Relaxed crystal structures

Ag3F8 (P-1), relaxed in r2SCAN:
{"group": "P-1", "cell": {"a": 5.278, "b": 4.685, "c": 6.963, "alpha": 93.8, "beta": 89.41, "gamma": 101.29}, "sites": [["Ag", "1a", 0, 0, 0], ["Ag", "2i", 0.5298, 0.5165, 0.2457], ["F", "2i", 0.2872, 0.1396, 0.2102], ["F", "2i", 0.7477, 0.3952, 0.0439], ["F", "2i", 0.7664, 0.8963, 0.2474], ["F", "2i", 0.3154, 0.6448, 0.4403]]}

Ag3F8 (P-1), relaxed in r2SCAN:
{"group": "P-1", "cell": {"a": 5.345, "b": 6.142, "c": 5.248, "alpha": 104.67, "beta": 93.26, "gamma": 89.12}, "sites": [["Ag", "1e", 0.5, 0.5, 0], ["Ag", "1f", 0.5, 0, 0.5], ["Ag", "1g", 0, 0.5, 0.5], ["F", "2i", 0.2997, 0.3449, 0.3681], ["F", "2i", 0.1712, 0.6184, 0.8492], ["F", "2i", 0.6375, 0.8279, 0.1694], ["F", "2i", 0.7904, 0.1867, 0.5993]]}

Ag(AsF6)F (Imma), relaxed in r2SCAN:
{"group": "Imma", "cell": {"a": 11.217, "b": 7.552, "c": 6.504}, "sites": [["Ag", "4a", 0, 0, 0], ["As", "4c", 0.25, 0.25, 0.25], ["F", "4e", 0, 0.25, 0.8919], ["F", "8i", 0.2514, 0.25, 0.5129], ["F", "16j", 0.1389, 0.0854, 0.2521]]}

AgZnF5 (C2/c), relaxed in r2SCAN:
{"group": "C2/c", "cell": {"a": 8.199, "b": 7.596, "c": 7.519, "beta": 125.15}, "sites": [["Zn", "4a", 0, 0, 0], ["Ag", "4b", 0, 0.5, 0], ["F", "4e", 0, 0.0574, 0.25], ["F", "8f", 0.3045, 0.9698, 0.1879], ["F", "8f", 0.0324, 0.2556, 0.9572]]}

AgMgF5 (C2/c), relaxed in r2SCAN:
{"group": "C2/c", "cell": {"a": 8.15, "b": 7.526, "c": 7.514, "beta": 125.82}, "sites": [["Mg", "4a", 0, 0, 0], ["Ag", "4b", 0, 0.5, 0], ["F", "4e", 0, 0.0526, 0.25], ["F", "8f", 0.3035, 0.9678, 0.1867], ["F", "8f", 0.0355, 0.2568, 0.9558]]}
